Relaxed point defects in Ba2ZrHfO6 (Fm-3m)

Each is one defect in a periodic cell, named by the atoms that it adds and removes. Nearby atoms may have rearranged, and its site needn't be the most stable one. Unless it was free, the lattice is the bulk crystal's, which may come from another functional.

One O vacancy (Ba12Hf6O35Zr6), relaxed in r2SCAN:
59
Lattice="8.3817 4.1908 -4.1908 4.1908 -8.3817 -4.1908 -16.7633 20.9542 4.1908" pbc="T T T"
O 8.388 -4.19 -6.294
O 8.381 -0.002 -6.279
Ba 6.284 2.092 -6.289
O 4.221 -6.289 -4.191
Hf 4.193 -4.193 -4.192
O 4.19 -2.104 -4.193
O 2.088 0.003 -4.204
Zr 4.188 0.001 -4.19
O 6.295 0.008 -4.186
O 4.197 2.103 -4.192
Zr 0.005 4.19 -4.19
O 2.101 4.19 -4.19
Hf 4.184 4.191 -4.191
O 6.277 4.193 -4.193
Zr 8.376 4.191 -4.191
O -0.008 6.294 -4.19
O 4.19 6.278 -4.189
Hf 0.003 8.381 -4.192
O 2.088 8.38 -4.178
O 0 10.47 -4.189
O -2.103 12.56 -4.189
Ba 2.096 -2.099 -2.1
O 0.03 0.001 -2.093
Ba -2.097 2.095 -2.095
Ba 2.096 2.098 -2.098
O -4.212 4.191 -2.112
O -0.005 4.192 -2.089
Ba -2.093 6.289 -2.094
Ba 2.096 6.288 -2.094
O -4.191 8.384 -2.087
O 0.001 8.382 -2.104
Ba -6.284 10.475 -2.098
Ba -2.095 10.475 -2.097
O -4.199 12.571 -2.103
O -0.001 12.57 -2.087
Ba -6.287 14.667 -2.095
Ba -2.095 14.664 -2.091
O -4.168 16.763 -2.097
Ba -6.289 18.861 -2.092
Zr -4.192 4.189 -0.002
O -2.087 4.165 -0.019
O -4.189 6.294 0
Zr -8.383 8.383 0.002
O -6.277 8.401 0.025
Hf -4.189 8.383 0.002
O -8.403 10.494 0
O -4.196 10.47 -0.001
Hf -8.376 12.571 0.001
O -6.3 12.573 0
O -8.399 14.652 0
O -10.484 16.777 -0.003
Zr -8.384 16.762 -0.001
O -6.278 16.759 -0.008
O -8.381 18.867 0
Hf -8.378 20.955 0
O -8.358 23.051 0
Ba -10.476 14.672 2.099
O -12.571 16.763 2.087
O -12.59 20.954 2.111
